Relaxed surfaces of CsAlSSe (Cc)

Miller indices refer to the conventional cell with roughly a = 7.7 Å, b = 12.4 Å, c = 6.0 Å, beta = 113.3°. A slab's termination, or an adsorbate's site, needn't be the most stable one. Unless it was free, the lattice is the bulk crystal's, which may come from another functional.

A (010) slab (4 Al, 4 Cs, 4 S and 4 Se atoms), relaxed in r2SCAN:
16
Lattice="5.9198 0 0 -2.9541 7.1086 0 0 0 26.3144" pbc="T T F"
Cs -1.473 7.011 8.308
Se 4.449 2.278 8.604
S 1.467 4.856 8.88
Al -0.006 3.564 9.995
Al 2.956 3.558 9.963
S -1.5 4.761 11.192
Se 1.489 2.204 11.292
Cs 1.526 7.055 11.855
Cs 3.003 3.501 14.459
Se 0.011 5.758 15.022
S -0.023 1.206 15.122
Al 1.471 0.009 16.32
Al 4.433 0.004 16.352
S 2.944 1.301 17.434
Se 2.972 5.832 17.71
Cs 0.004 3.457 18.006

A (110) slab (6 Al, 6 Cs, 6 S and 6 Se atoms), relaxed in r2SCAN with the first 10 atoms held:
24
Lattice="5.9198 0 0 1.4829 7.2371 0 0 0 33.1737" pbc="T T F"
Cs 1.53 3.882 12.599
Cs 4.49 7.044 14.382
S 4.396 3.334 14.88
S 1.436 5.376 16.031
Al 5.899 3.722 16.514
Al 2.939 3.777 16.545
Se 1.486 1.933 17.025
Se 4.446 4.266 18.34
Cs 4.484 0.39 18.792
Cs 1.524 3.553 20.574
Cs 5.889 3.167 8.459
S 1.422 6.66 8.652
S 2.903 1.553 9.741
Al 2.928 7.14 10.247
Al 5.883 7.187 10.278
Se 4.427 5.387 10.899
Se 5.909 0.548 12.046
S 2.94 7.103 21.113
S 4.419 1.917 22.21
Al 2.962 0.276 22.747
Al 5.922 0.329 22.781
Se 5.955 5.703 23.194
Se 1.505 0.813 24.566
Cs 3.088 4.179 24.691

A (130) slab (6 Al, 6 Cs, 6 S and 6 Se atoms), relaxed in r2SCAN with the first 10 atoms held:
24
Lattice="5.9198 0 0 -1.4712 12.387 0 0 0 27.0775" pbc="T T F"
Se 4.457 11.935 11.652
S 1.441 6.739 11.808
Se 4.451 4.453 12.965
Cs 1.536 10.201 13.231
Al 2.945 6.258 13.417
Al -0.015 6.29 13.471
Cs 1.53 2.234 13.724
S 4.401 7.932 13.825
Se 1.491 5.816 15.27
S 4.396 0.62 15.426
S -0.019 0.438 8.202
Se 1.491 10.515 9.395
Cs 0.012 3.569 9.724
Al 0.004 12.353 9.783
Al 2.957 12.367 9.809
Cs 4.439 8.591 10.199
S 2.939 1.625 10.269
Se 0.002 10.769 16.526
Cs 4.442 3.822 16.827
Al -0.023 0.191 17.073
Al 2.939 0.197 17.11
Cs 3.005 8.876 17.192
S 1.452 1.881 17.344
Se 2.965 12.165 18.887
